Relaxed structures: P63/mmc Mg(10-10) on F-43m BN(110)

5 cells of Mg(10-10) on 9 of BN(110), with [2-423] along [3-3-2]; the film is strained by +3.6% and −2.7% in the plane and +0.0% along its normal. The learned potential PET-MAD placed the film on the substrate, for up to three pairs of terminations. DFT then relaxed up to 6 Å on each side of the interface, with the rest of the substrate held and the rest of the film rigid, and the same atoms of each slab alone.

The strained slab of P63/mmc Mg(10-10) alone (Mg50), relaxed in r2SCAN+rVV10:
50
Lattice="7.6592 3.6106 0 -7.6592 7.2211 0 0 0 25.6" pbc="T T F"
Mg 0.986 0.99 6.952
Mg 5.582 5.322 6.952
Mg 2.518 6.044 6.952
Mg -0.546 6.766 6.952
Mg -3.609 7.489 6.952
Mg 3.286 3.155 7.732
Mg 0.222 3.877 7.732
Mg -2.841 4.599 7.732
Mg 1.754 8.932 7.732
Mg -1.31 9.654 7.732
Mg -0.547 1.349 9.639
Mg 4.048 5.682 9.639
Mg 0.984 6.404 9.639
Mg -2.079 7.126 9.639
Mg -5.143 7.848 9.639
Mg 4.816 2.793 10.506
Mg 1.752 3.515 10.506
Mg -1.311 4.238 10.506
Mg -4.375 4.96 10.506
Mg 0.22 9.293 10.506
Mg 0.984 0.988 12.346
Mg 5.58 5.32 12.346
Mg 2.516 6.043 12.346
Mg -0.548 6.765 12.346
Mg -3.612 7.487 12.346
Mg 3.282 3.154 13.253
Mg 0.218 3.876 13.253
Mg -2.846 4.598 13.253
Mg 1.75 8.931 13.253
Mg -1.314 9.653 13.253
Mg -0.547 1.351 15.094
Mg 4.048 5.684 15.094
Mg 0.985 6.406 15.094
Mg -2.079 7.128 15.094
Mg -5.143 7.85 15.094
Mg 4.813 2.795 15.96
Mg 1.749 3.517 15.96
Mg -1.314 4.239 15.96
Mg -4.378 4.961 15.96
Mg 0.218 9.294 15.96
Mg 0.986 0.989 17.868
Mg 5.581 5.322 17.868
Mg 2.518 6.044 17.868
Mg -0.546 6.766 17.868
Mg -3.61 7.488 17.868
Mg 3.282 3.156 18.648
Mg 0.218 3.878 18.648
Mg -2.846 4.6 18.648
Mg 1.75 8.933 18.648
Mg -1.314 9.655 18.648
